Relaxed structures from a DFT study of interstitial H at the threading mixed (a+c) dislocation in GaN (P63mc)

They can include metastable forms and reference structures, such as a clean host or a free molecule. Learned potentials proposed many of the starting structures, and made any amorphous part.

The defect in the dipole's cell (Ga336HN336, charge -2, net moment 1 μB), relaxed in r2SCAN:
673
Lattice="19.2073 -19.3712 2.4399 18.9034 19.3712 -3.2153 0 0 10.3674" pbc="T T T"
N 13.836 11.945 -1.977
N 21.739 9.211 -1.763
N 17.027 11.965 -1.771
N 23.373 11.991 -1.774
N 20.221 11.973 -1.71
N 15.707 14.813 -1.644
N 18.842 14.756 -1.581
N 21.984 14.758 -1.597
Ga 28.057 7.445 -1.534
Ga 13.738 10.101 -1.448
Ga 26.471 10.159 -1.378
N 20.669 17.537 -1.385
N 17.501 17.569 -1.372
Ga 15.327 7.266 -1.334
Ga 26.626 4.714 -1.182
Ga 24.928 7.422 -1.223
Ga 16.934 10.101 -1.206
Ga 23.324 10.155 -1.171
Ga 15.411 12.935 -1.186
Ga 24.966 12.914 -1.172
Ga 18.568 7.34 -1.119
Ga 21.772 7.386 -1.089
Ga 20.145 10.126 -1.114
Ga 18.626 12.891 -1.056
Ga 21.813 12.904 -1.053
Ga 23.507 4.653 -0.982
Ga 20.335 4.61 -0.933
Ga 17.271 15.684 -0.898
Ga 20.428 15.67 -0.882
Ga 25.421 1.934 -0.791
Ga 32.19 1.223 -0.662
Ga 22.275 1.871 -0.696
Ga 19.111 18.449 -0.665
Ga 35.341 0.956 -0.613
N 32.578 4.776 -0.393
N 7.094 4.647 -0.266
Ga 12.848 0.539 -0.131
Ga 34.169 3.759 -0.132
N 10.369 4.578 -0.09
Ga 9.889 0.844 0.041
N 8.877 7.404 -0.044
Ga 3.583 0.921 0.075
Ga 6.745 0.916 0.057
N 10.553 10.213 0.149
N 29.567 4.796 0.226
Ga 16.78 -3.8 0.291
Ga 5.457 3.701 0.276
Ga 8.666 3.671 0.348
N 12.138 7.312 0.269
N 13.752 4.391 0.445
N 27.995 7.471 0.406
Ga 7.225 6.482 0.463
N 13.769 10.129 0.525
N 31.979 -4.63 0.596
Ga 11.938 3.579 0.579
N 15.353 7.256 0.637
N 26.425 10.183 0.566
N 12.21 -4.775 0.719
Ga 31.197 4.058 0.692
Ga 10.44 6.421 0.67
N 24.903 7.421 0.723
Ga 15.403 -6.592 0.816
N 26.596 4.697 0.76
N 18.582 7.321 0.843
N 16.951 10.103 0.76
N 20.142 10.13 0.843
N 23.301 10.166 0.779
N 15.431 12.947 0.789
N 24.922 12.947 0.777
N 10.659 -7.44 0.877
N 17.126 4.494 0.927
Ga 29.621 6.596 0.856
N 21.77 7.376 0.864
Ga 12.104 9.206 0.938
N 18.62 12.911 0.905
N 21.786 12.928 0.9
Ga 31.469 -6.34 1.005
N 20.354 4.581 1.026
N 23.511 4.635 0.968
Ga 28.036 9.268 1.046
N 33.526 -1.708 1.067
N 28.628 2.013 1.054
Ga 13.689 6.288 1.063
N 17.229 15.725 1.062
N 20.387 15.707 1.073
N 7.574 -7.39 1.237
Ga 13.851 -4.06 1.175
N 25.443 1.907 1.164
Ga 13.763 12.006 1.241
Ga 12.29 -6.587 1.326
N 9.244 -4.669 1.27
N 30.289 -0.541 1.275
N 35.365 1.016 1.347
N 32.228 1.319 1.278
N 15.991 1.645 1.335
N 19.143 1.782 1.3
N 22.295 1.844 1.259
Ga 28.203 3.837 1.341
Ga 26.515 6.532 1.279
Ga 15.312 9.149 1.264
Ga 24.899 9.247 1.335
N 19.078 18.493 1.29
N 27.26 -0.778 1.406
Ga 16.97 6.387 1.426
Ga 18.538 9.189 1.446
Ga 16.981 11.968 1.444
Ga 10.709 -9.245 1.487
N 6.195 -4.609 1.513
Ga 33.287 -3.636 1.462
N 24.168 -0.905 1.509
Ga 20.202 6.447 1.547
Ga 23.381 6.484 1.496
Ga 21.739 9.222 1.468
Ga 20.195 11.971 1.517
Ga 23.37 11.989 1.46
N 29.131 -3.444 1.597
N 11.205 -1.987 1.561
N 21.033 -0.958 1.595
Ga 15.57 3.523 1.567
Ga 25.127 3.751 1.616
Ga 18.775 14.74 1.648
Ga 21.95 14.745 1.636
Ga 15.567 14.783 1.579
N 8.074 -1.849 1.695
N 14.75 -1.367 1.686
N 17.873 -1.052 1.688
Ga 18.799 3.652 1.723
Ga 21.989 3.703 1.725
Ga 9.184 -6.508 1.779
Ga 10.845 -3.825 1.849
N 22.954 -3.706 1.85
N 26.086 -3.657 1.794
N 4.924 -1.83 1.786
Ga 35.155 -0.877 1.794
Ga 32.099 -0.654 1.832
N 12.826 0.57 1.799
N 34.149 3.851 1.804
Ga 20.633 17.514 1.843
Ga 23.934 0.961 1.948
Ga 27.102 1.068 1.855
Ga 30.326 1.387 1.908
Ga 17.461 17.53 1.853
N 19.833 -3.748 1.968
Ga 28.934 -1.653 2.038
N 3.612 0.945 2.03
N 6.77 0.943 2.011
N 9.902 0.884 1.992
Ga 20.779 0.914 2.022
N 23.081 -14.724 2.131
N 21.611 -6.493 2.138
N 24.802 -6.466 2.092
Ga 7.792 -3.708 2.146
Ga 17.648 0.836 2.074
Ga 33.837 1.99 2.11
N 19.909 -14.727 2.195
N 24.838 -11.967 2.25
N 23.272 -9.232 2.231
N 28.065 -6.416 2.23
N 16.754 -3.883 2.226
Ga 25.817 -1.78 2.196
Ga 14.648 0.581 2.236
N 5.483 3.723 2.234
N 21.637 -11.985 2.261
N 20.095 -9.255 2.335
N 26.497 -9.198 2.301
N 18.469 -6.543 2.341
Ga 4.671 -3.69 2.283
Ga 22.669 -1.836 2.288
N 8.695 3.702 2.31
N 16.788 -14.67 2.379
N 18.481 -11.978 2.422
Ga 19.523 -1.882 2.389
Ga 12.875 -1.395 2.398
Ga 9.715 -1 2.392
N 7.245 6.494 2.424
Ga 24.591 -4.583 2.547
Ga 27.825 -4.478 2.476
Ga 16.376 -2.037 2.508
Ga 3.372 -0.921 2.521
Ga 6.539 -0.927 2.47
N 11.963 3.598 2.533
N 31.084 3.79 2.507
Ga 19.62 -18.456 2.553
N 16.944 -9.263 2.601
Ga 21.45 -4.626 2.625
N 10.473 6.433 2.637
Ga 21.487 -15.686 2.735
N 15.347 -11.942 2.74
Ga 11.564 1.705 2.721
Ga 8.393 1.824 2.74
Ga 5.224 1.855 2.73
Ga 18.344 -15.688 2.842
Ga 23.238 -7.371 2.79
Ga 26.458 -7.305 2.835
N 15.344 -6.565 2.754
Ga 18.37 -4.689 2.822
Ga 2.055 1.846 2.754
N 29.557 6.547 2.793
Ga 20.071 -12.926 2.936
Ga 23.235 -12.904 2.851
Ga 21.705 -10.156 2.917
Ga 24.889 -10.115 2.894
Ga 20.088 -7.417 2.915
Ga 32.689 4.685 2.852
N 12.135 9.193 2.911
Ga 28.105 -10.092 3.049
N 13.798 -9.244 2.997
N 31.435 -6.347 2.972
N 13.729 -3.78 2.993
Ga 7.11 4.624 2.955
N 13.746 6.291 3.041
N 27.986 9.245 2.986
Ga 18.559 -10.173 3.101
Ga 10.368 4.54 3.122
Ga 16.946 -12.901 3.168
N 12.218 -11.898 3.181
Ga 16.972 -7.448 3.214
Ga 29.729 -7.249 3.204
N 26.46 6.493 3.223
Ga 8.864 7.399 3.172
N 15.356 9.135 3.232
N 13.821 11.984 3.203
N 12.226 -6.529 3.265
Ga 15.316 -4.728 3.312
N 28.106 3.754 3.278
N 24.873 9.233 3.281
Ga 15.424 -10.153 3.433
N 10.652 -9.209 3.428
N 33.263 -3.542 3.411
N 17.001 6.365 3.39
N 23.349 6.455 3.446
N 18.561 9.181 3.406
N 21.737 9.212 3.42
Ga 10.508 10.228 3.36
N 17.022 11.97 3.411
N 23.371 11.992 3.41
N 15.54 3.517 3.517
Ga 29.71 4.744 3.471
N 20.196 6.423 3.503
Ga 12.09 7.305 3.478
N 20.217 11.975 3.474
N 15.632 14.812 3.539
Ga 13.842 -12.816 3.58
N 25.063 3.703 3.561
Ga 28.056 7.446 3.65
N 18.814 14.757 3.605
N 21.974 14.759 3.588
Ga 13.849 -7.452 3.658
N 9.123 -6.464 3.722
N 35.137 -0.826 3.749
N 18.767 3.618 3.682
N 21.941 3.662 3.678
Ga 13.778 4.422 3.675
Ga 13.73 10.122 3.742
N 10.747 -3.74 3.783
N 32.099 -0.615 3.774
N 27.039 1.026 3.812
N 30.277 1.328 3.849
Ga 26.47 10.16 3.806
N 20.663 17.536 3.799
N 17.49 17.565 3.811
Ga 12.279 -10.116 3.855
Ga 31.584 -4.489 3.851
N 23.869 0.913 3.904
Ga 15.323 7.273 3.85
Ga 12.36 -4.731 3.966
N 28.862 -1.648 4.003
N 17.6 0.791 4.024
N 20.724 0.865 3.975
Ga 26.627 4.715 4.002
Ga 24.928 7.422 3.961
Ga 16.932 10.103 3.98
Ga 23.324 10.155 4.013
Ga 15.411 12.928 4.015
Ga 24.965 12.914 4.012
Ga 10.725 -7.422 4.122
N 7.725 -3.658 4.091
N 33.843 2.07 4.061
Ga 17.09 4.548 4.141
Ga 18.567 7.341 4.065
Ga 21.772 7.386 4.095
Ga 20.144 10.127 4.07
Ga 18.623 12.891 4.131
Ga 21.811 12.904 4.131
N 4.619 -3.649 4.233
N 22.606 -1.888 4.242
N 25.749 -1.828 4.154
N 14.61 0.549 4.169
Ga 23.507 4.653 4.202
N 19.466 -1.94 4.343
Ga 33.489 -1.767 4.292
N 12.822 -1.326 4.333
Ga 28.587 2.078 4.285
Ga 20.335 4.611 4.25
Ga 17.234 15.682 4.288
Ga 20.414 15.67 4.302
N 6.484 -0.88 4.425
N 9.657 -0.949 4.351
Ga 25.422 1.934 4.391
N 19.648 -18.422 4.509
Ga 7.598 -7.391 4.479
Ga 9.273 -4.695 4.514
N 24.544 -4.63 4.503
N 27.732 -4.567 4.454
N 16.37 -2.118 4.458
N 3.327 -0.878 4.475
Ga 30.292 -0.55 4.528
Ga 32.192 1.224 4.514
Ga 19.123 1.825 4.526
Ga 22.276 1.872 4.487
Ga 19.104 18.446 4.519
N 21.389 -4.673 4.575
Ga 27.264 -0.759 4.636
Ga 35.34 0.954 4.57
Ga 15.975 1.722 4.557
N 21.507 -15.662 4.688
N 23.205 -7.395 4.746
Ga 6.183 -4.625 4.75
Ga 24.163 -0.878 4.739
N 11.502 1.786 4.678
N 2.013 1.888 4.708
N 5.184 1.895 4.685
N 8.355 1.871 4.696
N 18.354 -15.652 4.791
N 23.243 -12.891 4.806
N 26.443 -7.342 4.802
N 18.286 -4.749 4.765
Ga 29.263 -3.436 4.788
Ga 11.154 -2.074 4.796
Ga 21.02 -0.921 4.823
N 32.582 4.78 4.791
N 20.065 -12.909 4.885
N 21.686 -10.157 4.868
N 24.888 -10.12 4.852
N 20.035 -7.44 4.863
Ga 8.042 -1.882 4.922
Ga 14.726 -1.283 4.925
Ga 17.86 -0.991 4.911
N 7.093 4.647 4.917
N 18.522 -10.172 5.046
N 28.127 -10.103 5.017
Ga 26.117 -3.623 5.008
Ga 4.891 -1.852 5.015
N 16.92 -12.874 5.11
Ga 22.954 -3.674 5.079
Ga 12.848 0.539 5.053
Ga 34.17 3.759 5.052
N 10.369 4.577 5.094
N 8.876 7.403 5.14
N 16.9 -7.479 5.156
N 29.755 -7.268 5.181
N 15.193 -4.82 5.248
Ga 19.831 -3.71 5.203
Ga 9.889 0.844 5.225
Ga 6.745 0.916 5.24
Ga 18.096 -17.519 5.26
Ga 24.795 -6.426 5.317
Ga 3.583 0.921 5.259
N 10.549 10.211 5.335
Ga 19.96 -14.763 5.429
Ga 23.116 -14.749 5.36
N 15.369 -10.164 5.374
Ga 21.617 -6.464 5.369
Ga 28.037 -6.354 5.442
N 29.565 4.799 5.409
N 13.781 -12.839 5.519
Ga 21.669 -11.994 5.494
Ga 24.85 -11.969 5.475
Ga 23.282 -9.214 5.46
Ga 26.487 -9.175 5.521
Ga 16.78 -3.8 5.474
Ga 5.457 3.701 5.46
Ga 8.666 3.671 5.531
N 12.138 7.311 5.452
Ga 16.862 -14.725 5.618
Ga 20.125 -9.245 5.571
N 13.773 -7.486 5.598
Ga 18.494 -6.514 5.581
N 13.752 4.391 5.628
Ga 7.224 6.481 5.647
N 27.995 7.472 5.59
Ga 18.534 -11.998 5.66
N 31.768 -4.537 5.746
N 13.769 10.132 5.707
N 26.425 10.183 5.75
N 12.217 -10.139 5.794
Ga 16.994 -9.273 5.843
Ga 11.938 3.579 5.762
N 15.353 7.257 5.82
N 12.21 -4.775 5.903
Ga 31.199 4.069 5.87
N 26.596 4.697 5.943
Ga 10.439 6.421 5.854
N 24.903 7.421 5.907
N 16.951 10.105 5.944
Ga 15.416 -11.978 5.981
Ga 15.403 -6.592 5.999
Ga 29.62 6.598 6.04
N 18.582 7.322 6.026
N 21.77 7.376 6.048
N 20.142 10.13 6.026
N 23.301 10.166 5.963
N 15.43 12.949 5.981
N 24.922 12.947 5.961
N 10.658 -7.44 6.06
N 17.125 4.494 6.11
Ga 12.106 9.207 6.12
N 18.62 12.91 6.089
N 21.786 12.927 6.084
Ga 13.857 -9.277 6.241
Ga 31.422 -6.341 6.18
N 33.51 -1.704 6.247
N 28.63 2.013 6.238
N 20.354 4.581 6.209
N 23.511 4.634 6.151
Ga 13.689 6.288 6.246
Ga 28.036 9.269 6.23
N 17.223 15.725 6.241
N 25.443 1.906 6.346
N 20.385 15.707 6.255
Ga 12.287 -11.94 6.423
N 7.573 -7.389 6.421
Ga 13.85 -4.06 6.359
N 22.296 1.844 6.443
Ga 15.31 9.152 6.446
Ga 13.744 12.027 6.426
Ga 12.29 -6.587 6.509
N 9.243 -4.669 6.454
N 30.292 -0.541 6.459
N 35.362 1.014 6.53
N 32.229 1.322 6.458
N 15.992 1.645 6.518
N 19.143 1.782 6.483
Ga 28.203 3.839 6.525
Ga 26.515 6.532 6.463
Ga 24.899 9.247 6.519
N 19.077 18.493 6.473
Ga 33.218 -3.619 6.646
N 27.253 -0.779 6.578
Ga 16.97 6.387 6.609
Ga 18.538 9.19 6.63
Ga 16.979 11.97 6.633
Ga 23.369 11.989 6.644
Ga 10.709 -9.245 6.67
N 6.191 -4.609 6.697
N 29.086 -3.41 6.746
N 11.205 -1.987 6.745
N 24.17 -0.905 6.691
Ga 20.202 6.447 6.731
Ga 23.38 6.484 6.68
Ga 21.739 9.222 6.652
Ga 20.195 11.971 6.702
N 21.034 -0.957 6.778
Ga 15.571 3.522 6.751
Ga 25.127 3.751 6.8
Ga 18.77 14.742 6.829
Ga 21.949 14.745 6.819
Ga 15.542 14.792 6.769
N 8.073 -1.849 6.879
N 14.75 -1.367 6.87
N 17.874 -1.052 6.872
Ga 18.799 3.652 6.907
Ga 21.989 3.703 6.909
Ga 9.183 -6.507 6.963
Ga 10.844 -3.825 7.032
N 22.965 -3.704 7.033
N 26.112 -3.652 6.969
N 4.921 -1.83 6.97
Ga 35.149 -0.878 6.98
Ga 32.102 -0.634 7.024
N 12.826 0.57 6.983
Ga 27.099 1.075 7.04
N 34.149 3.851 6.988
Ga 17.46 17.527 7.035
Ga 20.632 17.513 7.026
H 30.016 -3.679 7.069
Ga 23.933 0.962 7.133
Ga 30.336 1.414 7.099
N 18.057 -17.465 7.214
N 19.838 -3.747 7.152
N 3.611 0.944 7.214
N 6.769 0.942 7.195
N 9.901 0.883 7.176
Ga 20.779 0.915 7.206
N 23.081 -14.724 7.315
N 21.613 -6.492 7.321
N 24.807 -6.462 7.276
Ga 7.79 -3.708 7.329
Ga 28.904 -1.562 7.256
Ga 17.648 0.836 7.258
Ga 33.838 1.991 7.295
N 19.91 -14.727 7.379
N 21.638 -11.985 7.445
N 24.839 -11.966 7.434
N 23.273 -9.23 7.415
N 28.067 -6.401 7.409
N 16.756 -3.882 7.41
Ga 25.809 -1.774 7.388
Ga 14.648 0.581 7.42
N 5.482 3.723 7.418
N 20.096 -9.254 7.519
N 26.499 -9.196 7.484
N 18.471 -6.543 7.525
Ga 4.666 -3.69 7.467
Ga 22.669 -1.835 7.474
N 8.694 3.702 7.494
N 16.789 -14.67 7.562
N 18.482 -11.978 7.605
Ga 19.524 -1.882 7.573
Ga 12.875 -1.395 7.581
Ga 9.714 -1.001 7.575
N 7.245 6.494 7.607
Ga 19.62 -18.456 7.737
Ga 24.6 -4.579 7.733
Ga 27.77 -4.498 7.718
Ga 16.376 -2.037 7.692
Ga 3.369 -0.922 7.705
Ga 6.537 -0.927 7.654
N 11.963 3.597 7.716
N 31.08 3.783 7.683
N 16.945 -9.262 7.785
Ga 21.456 -4.625 7.809
N 10.472 6.43 7.82
Ga 21.487 -15.686 7.919
N 15.348 -11.941 7.923
N 15.345 -6.564 7.938
Ga 11.564 1.704 7.904
Ga 2.054 1.844 7.938
Ga 8.392 1.824 7.923
Ga 5.223 1.855 7.913
Ga 18.344 -15.689 8.025
Ga 23.235 -12.904 8.035
Ga 23.24 -7.369 7.975
Ga 26.462 -7.308 8.022
Ga 18.372 -4.688 8.006
Ga 32.686 4.681 8.037
N 29.558 6.544 7.977
Ga 20.072 -12.926 8.12
Ga 21.706 -10.155 8.101
Ga 24.889 -10.114 8.078
Ga 20.089 -7.415 8.099
N 31.437 -6.345 8.127
Ga 7.11 4.624 8.138
N 12.136 9.184 8.094
Ga 28.105 -10.093 8.236
N 13.799 -9.244 8.181
N 13.73 -3.78 8.177
N 13.747 6.287 8.225
N 27.987 9.244 8.17
Ga 18.56 -10.172 8.285
Ga 10.367 4.538 8.305
Ga 16.946 -12.901 8.352
N 12.218 -11.898 8.365
Ga 16.973 -7.447 8.397
Ga 29.758 -7.249 8.399
N 12.226 -6.529 8.449
N 26.46 6.493 8.406
Ga 8.864 7.398 8.355
N 15.364 9.121 8.415
Ga 15.317 -4.728 8.495
N 28.105 3.753 8.462
N 24.873 9.232 8.465
Ga 10.514 10.229 8.541
Ga 15.425 -10.152 8.617
N 10.652 -9.209 8.612
N 33.25 -3.527 8.589
N 17.004 6.36 8.574
N 23.349 6.455 8.629
N 18.563 9.178 8.59
N 15.541 3.516 8.701
N 25.061 3.704 8.745
Ga 29.71 4.741 8.657
N 20.197 6.422 8.687
Ga 12.089 7.301 8.66
Ga 13.844 -12.813 8.764
Ga 13.85 -7.452 8.842
N 9.124 -6.464 8.906
N 35.139 -0.821 8.934
N 18.768 3.616 8.866
N 21.941 3.662 8.862
Ga 13.778 4.419 8.859
Ga 12.28 -10.115 9.039
N 10.747 -3.74 8.967
N 32.1 -0.608 8.963
N 27.033 1.026 8.993
N 30.277 1.329 9.035
Ga 12.361 -4.73 9.149
N 23.867 0.913 9.088
Ga 31.503 -4.364 9.166
N 28.847 -1.642 9.185
N 17.6 0.79 9.208
N 20.723 0.864 9.159
N 33.842 2.07 9.246
Ga 10.725 -7.422 9.305
N 7.725 -3.658 9.274
N 25.745 -1.829 9.339
Ga 17.091 4.545 9.325
N 4.619 -3.649 9.416
N 22.604 -1.888 9.426
N 14.609 0.549 9.353
N 19.465 -1.94 9.527
Ga 33.491 -1.767 9.474
N 12.821 -1.326 9.516
N 9.657 -0.949 9.534
Ga 28.583 2.072 9.47
N 16.37 -2.119 9.641
N 6.484 -0.88 9.609
N 19.646 -18.424 9.693
Ga 7.598 -7.391 9.662
Ga 9.273 -4.695 9.698
N 24.542 -4.627 9.685
N 27.718 -4.566 9.659
N 3.327 -0.879 9.659
Ga 30.287 -0.561 9.714
Ga 15.974 1.721 9.741
Ga 19.123 1.825 9.71
N 21.388 -4.673 9.758
Ga 27.265 -0.764 9.835
N 21.507 -15.663 9.872
N 23.206 -7.394 9.929
N 18.285 -4.75 9.949
Ga 6.183 -4.624 9.933
Ga 24.162 -0.878 9.925
N 11.502 1.786 9.862
N 2.013 1.887 9.892
N 5.184 1.895 9.868
N 8.355 1.871 9.88
N 18.353 -15.653 9.975
N 23.243 -12.891 9.99
N 24.889 -10.121 10.036
N 20.035 -7.44 10.046
N 26.446 -7.345 9.986
Ga 11.154 -2.074 9.979
Ga 21.019 -0.922 10.007
N 20.065 -12.909 10.069
N 21.686 -10.157 10.052
Ga 29.327 -3.482 10.051
Ga 8.042 -1.882 10.106
Ga 14.725 -1.284 10.109
Ga 17.859 -0.992 10.095
N 18.522 -10.173 10.229
N 28.128 -10.103 10.203
Ga 26.12 -3.623 10.213
Ga 4.891 -1.852 10.198
N 16.919 -12.874 10.293
N 16.9 -7.479 10.34
Ga 22.953 -3.675 10.264
Ga 18.094 -17.52 10.443
N 29.768 -7.268 10.372
N 15.193 -4.82 10.431
Ga 19.83 -3.71 10.386
Ga 23.115 -14.75 10.544
Ga 24.798 -6.424 10.498
Ga 19.959 -14.764 10.613
N 15.368 -10.166 10.558
Ga 23.283 -9.214 10.644
Ga 21.617 -6.464 10.552
Ga 28.046 -6.354 10.629
N 13.78 -12.842 10.703
Ga 21.669 -11.994 10.678
Ga 24.849 -11.969 10.659
Ga 26.488 -9.176 10.706
Ga 16.861 -14.725 10.802
Ga 18.534 -11.998 10.844
Ga 20.125 -9.245 10.755
N 13.773 -7.486 10.781
Ga 18.494 -6.515 10.765
N 12.217 -10.14 10.978
Ga 16.994 -9.274 11.027
Ga 15.415 -11.98 11.165
Ga 13.857 -9.277 11.425
Ga 12.287 -11.941 11.608
N 18.058 -17.464 12.398
